Relaxed crystal structures

Mn2Ni2SbAs (F-43m), relaxed in r2SCAN:
{"group": "F-43m", "cell": {"a": 11.513}, "sites": [["Ni", "4a", 0, 0, 0], ["Ni", "4b", 0.5, 0.5, 0.5], ["Ni", "24g", 0.0065, 0.25, 0.25], ["As", "16e", 0.1252, 0.1252, 0.1252], ["Sb", "16e", 0.6255, 0.6255, 0.6255], ["Mn", "16e", 0.3723, 0.3723, 0.3723], ["Mn", "16e", 0.8782, 0.8782, 0.8782]]}

VMnNi2Sb2 (F-43m), relaxed in r2SCAN:
{"group": "F-43m", "cell": {"a": 11.76}, "sites": [["Ni", "4a", 0, 0, 0], ["Ni", "4b", 0.5, 0.5, 0.5], ["Ni", "24g", 0.002, 0.25, 0.25], ["V", "16e", 0.1257, 0.1257, 0.1257], ["Mn", "16e", 0.6247, 0.6247, 0.6247], ["Sb", "16e", 0.3752, 0.3752, 0.3752], ["Sb", "16e", 0.8751, 0.8751, 0.8751]]}

Mn2NiCuSb2 (F-43m), relaxed in r2SCAN:
{"group": "F-43m", "cell": {"a": 11.983}, "sites": [["Mn", "4a", 0, 0, 0], ["Mn", "4b", 0.5, 0.5, 0.5], ["Mn", "24g", 0.0058, 0.25, 0.25], ["Ni", "16e", 0.1256, 0.1256, 0.1256], ["Cu", "16e", 0.6247, 0.6247, 0.6247], ["Sb", "24f", 0.2453, 0, 0], ["Sb", "4c", 0.25, 0.25, 0.25], ["Sb", "4d", 0.75, 0.75, 0.75]]}

Mn2Ni2SbTe (F-43m), relaxed in r2SCAN:
{"group": "F-43m", "cell": {"a": 11.867}, "sites": [["Ni", "4a", 0, 0, 0], ["Ni", "4b", 0.5, 0.5, 0.5], ["Ni", "24g", 0.0008, 0.25, 0.25], ["Te", "16e", 0.1253, 0.1253, 0.1253], ["Sb", "16e", 0.6247, 0.6247, 0.6247], ["Mn", "16e", 0.3778, 0.3778, 0.3778], ["Mn", "16e", 0.8716, 0.8716, 0.8716]]}

Mn8Ni6ZnGaSb8 (F-43m), relaxed in r2SCAN:
{"group": "F-43m", "cell": {"a": 12.047}, "sites": [["Ga", "4a", 0, 0, 0], ["Zn", "4b", 0.5, 0.5, 0.5], ["Ni", "24g", 0.0002, 0.25, 0.25], ["Sb", "16e", 0.1302, 0.1302, 0.1302], ["Sb", "16e", 0.6279, 0.6279, 0.6279], ["Mn", "16e", 0.3719, 0.3719, 0.3719], ["Mn", "16e", 0.8687, 0.8687, 0.8687]]}

VNiSb (Pnma), relaxed in r2SCAN:
{"group": "Pnma", "cell": {"a": 6.135, "b": 4.241, "c": 7.309}, "sites": [["V", "4c", 0.0002, 0.25, 0.7165], ["Ni", "4c", 0.1902, 0.25, 0.0802], ["Sb", "4c", 0.7753, 0.25, 0.0913]]}

VNiSb (I4/mmm), relaxed in r2SCAN:
{"group": "I4/mmm", "cell": {"a": 3.776, "c": 13.126}, "sites": [["V", "4c", 0, 0.5, 0], ["Ni", "4e", 0, 0, 0.1417], ["Sb", "4e", 0, 0, 0.3401]]}
